Relaxed structures: Fm-3m Ag(100) on Fm-3m K2SiF6(111)

10 cells of Ag(100) on 3 of K2SiF6(111), with [01-1] along [10-1]; the film is strained by +0.6% and −3.2% in the plane and +1.8% along its normal. The learned potential PET-MAD placed the film on the substrate, for up to three pairs of terminations. DFT then relaxed up to 6 Å on each side of the interface, with the rest of the substrate held and the rest of the film rigid, and the same atoms of each slab alone.

The interface (Ag60F72K24Si12), relaxed in r2SCAN+rVV10:
168
Lattice="5.5895 0 0 -2.7947 14.5219 0 0 0 43.2" pbc="T T F"
K -0.003 3.221 7.036
K 2.792 8.062 7.036
K -0.003 12.902 7.036
F 1.202 0.691 7.14
F 4.378 0.693 7.141
F 2.79 3.443 7.14
F 1.584 5.533 7.141
F 3.996 5.531 7.14
F -0.005 8.284 7.14
F -1.211 10.374 7.141
F 1.202 10.372 7.14
F 2.79 13.124 7.14
Si 2.791 4.837 8.096
Si -0.004 9.677 8.096
Si 2.791 14.518 8.096
F -0.004 1.377 9.089
F 1.594 4.147 9.09
F 3.986 4.145 9.09
F 2.791 6.218 9.089
F -1.201 8.987 9.09
F 1.191 8.986 9.09
F -0.004 11.059 9.089
F -1.604 13.827 9.09
F 1.594 13.828 9.09
K 2.792 1.609 9.304
K -0.002 6.449 9.304
K 2.792 11.29 9.304
K 0 0 11.597
K 2.795 4.841 11.597
K 0 9.681 11.597
F 2.795 0.226 11.757
F 1.593 2.307 11.757
F 3.996 2.307 11.757
F 0 5.067 11.757
F -1.201 7.148 11.757
F 1.201 7.148 11.757
F 2.795 9.908 11.757
F -1.593 11.988 11.757
F 1.593 11.988 11.757
Si 2.795 1.613 12.738
Si 0 6.454 12.738
Si 2.795 11.295 12.738
F 1.593 0.92 13.719
F 3.996 0.92 13.719
F 2.795 3.001 13.719
F 1.201 5.761 13.719
F 4.388 5.761 13.719
F 0 7.841 13.719
F -1.593 10.601 13.719
F 1.593 10.601 13.719
F 2.795 12.682 13.719
K 0 3.227 13.879
K 2.795 8.068 13.879
K 0 12.908 13.879
K 2.795 1.613 16.161
K 0 6.454 16.161
K 2.795 11.295 16.161
F 0 1.84 16.321
F 1.201 3.921 16.321
F 4.388 3.921 16.321
F 2.795 6.681 16.321
F -1.593 8.761 16.321
F 1.593 8.761 16.321
F 0 11.521 16.321
F -1.201 13.602 16.321
F 1.201 13.602 16.321
Si 0 3.227 17.302
Si 2.795 8.068 17.302
Si 0 12.908 17.302
F 1.201 2.534 18.283
F 4.388 2.534 18.283
F 0 4.614 18.283
F 1.593 7.374 18.283
F 3.996 7.374 18.283
F 2.795 9.455 18.283
F -1.201 12.215 18.283
F 1.201 12.215 18.283
F 0 14.296 18.283
K 0 0 18.443
K 2.795 4.841 18.443
K 0 9.681 18.443
K 0.006 3.229 20.723
K 2.802 8.072 20.728
K 0.007 12.92 20.723
F 1.202 0.696 20.889
F 4.402 0.696 20.89
F 2.801 3.464 20.903
F 1.606 5.532 20.904
F 3.996 5.533 20.902
F 0.007 8.305 20.92
F -1.19 10.371 20.897
F 1.204 10.371 20.895
F 2.802 13.147 20.897
Si 0.008 0.009 21.894
Si 2.802 4.843 21.904
Si 0.008 9.697 21.903
F 0.008 1.408 22.837
F 0.009 11.101 22.835
F -1.576 13.837 22.843
F 1.594 13.837 22.845
K 2.803 1.621 22.877
F 1.594 4.143 22.855
F 4.012 4.144 22.853
F 2.802 6.239 22.851
K 0.008 6.461 22.873
F -1.2 9.007 22.866
F 1.218 9.007 22.863
K 2.803 11.306 22.878
Ag -1.366 9.258 25.849
Ag 1.426 0.541 25.898
Ag 4.226 0.542 25.895
Ag 1.427 3.46 25.859
Ag 4.224 3.46 25.859
Ag 1.435 6.358 25.937
Ag 4.22 6.357 25.941
Ag 1.428 9.258 25.851
Ag -1.362 12.173 25.915
Ag 1.426 12.173 25.917
Ag 0.032 2.008 27.923
Ag 2.827 2.009 27.914
Ag 0.032 4.891 27.939
Ag 2.826 4.891 27.946
Ag 0.033 7.827 27.934
Ag 2.827 7.827 27.94
Ag 0.031 10.702 27.928
Ag 2.826 10.703 27.919
Ag 0.032 13.623 27.949
Ag 2.827 13.622 27.949
Ag 1.43 0.555 30.024
Ag 4.223 0.555 30.024
Ag 1.429 3.45 30.026
Ag 4.224 3.45 30.026
Ag 1.428 6.359 30.022
Ag 4.225 6.359 30.022
Ag -1.366 9.265 30.027
Ag 1.43 9.265 30.028
Ag -1.366 12.163 30.023
Ag 1.43 12.163 30.023
Ag 0.032 2.002 32.111
Ag 2.827 2.002 32.111
Ag 0.032 4.906 32.111
Ag 2.827 4.906 32.111
Ag 0.032 7.81 32.111
Ag 2.827 7.81 32.111
Ag 0.032 10.715 32.111
Ag 2.827 10.715 32.111
Ag 0.032 13.619 32.111
Ag 2.827 13.619 32.111
Ag 1.423 0.547 34.194
Ag 4.218 0.547 34.194
Ag 1.423 3.452 34.194
Ag 4.218 3.452 34.194
Ag 1.423 6.356 34.194
Ag 4.218 6.356 34.194
Ag -1.372 9.261 34.194
Ag 1.423 9.261 34.194
Ag -1.372 12.165 34.194
Ag 1.423 12.165 34.194
Ag 0.025 2.001 36.24
Ag 2.82 2.001 36.24
Ag 0.025 4.906 36.24
Ag 2.82 4.906 36.24
Ag 0.025 7.81 36.24
Ag 2.82 7.81 36.24
Ag 0.025 10.714 36.24
Ag 2.82 10.714 36.24
Ag 0.025 13.619 36.24
Ag 2.82 13.619 36.24

The strained slab of Fm-3m Ag(100) alone (Ag60), relaxed in r2SCAN+rVV10:
60
Lattice="5.5895 0 0 -2.7947 14.5219 0 0 0 24" pbc="T T F"
Ag 1.431 0.549 6.831
Ag 4.226 0.549 6.831
Ag 1.431 3.454 6.831
Ag 4.226 3.454 6.831
Ag 1.431 6.358 6.831
Ag 4.226 6.358 6.831
Ag -1.364 9.263 6.831
Ag 1.431 9.263 6.831
Ag -1.364 12.167 6.831
Ag 1.431 12.167 6.831
Ag 0.034 2.001 8.877
Ag 2.829 2.001 8.877
Ag 0.034 4.905 8.877
Ag 2.829 4.905 8.877
Ag 0.034 7.809 8.877
Ag 2.829 7.809 8.877
Ag 0.034 10.714 8.877
Ag 2.829 10.714 8.877
Ag 0.034 13.618 8.877
Ag 2.829 13.618 8.877
Ag 1.433 0.548 10.96
Ag 4.228 0.548 10.96
Ag 1.433 3.452 10.96
Ag 4.228 3.452 10.96
Ag 1.433 6.357 10.96
Ag 4.228 6.357 10.96
Ag -1.362 9.261 10.96
Ag 1.433 9.261 10.96
Ag -1.362 12.165 10.96
Ag 1.433 12.165 10.96
Ag 0.037 2 13.04
Ag 2.832 2 13.04
Ag 0.037 4.904 13.04
Ag 2.832 4.904 13.04
Ag 0.037 7.809 13.04
Ag 2.832 7.809 13.04
Ag 0.037 10.713 13.04
Ag 2.832 10.713 13.04
Ag 0.037 13.617 13.04
Ag 2.832 13.617 13.04
Ag 1.428 0.546 15.123
Ag 4.223 0.546 15.123
Ag 1.428 3.45 15.123
Ag 4.223 3.45 15.123
Ag 1.428 6.355 15.123
Ag 4.223 6.355 15.123
Ag -1.366 9.259 15.123
Ag 1.428 9.259 15.123
Ag -1.367 12.163 15.123
Ag 1.428 12.163 15.123
Ag 0.03 2 17.169
Ag 2.825 2 17.169
Ag 0.03 4.904 17.169
Ag 2.825 4.904 17.169
Ag 0.03 7.808 17.169
Ag 2.825 7.808 17.169
Ag 0.03 10.713 17.169
Ag 2.825 10.713 17.169
Ag 0.03 13.617 17.169
Ag 2.825 13.617 17.169
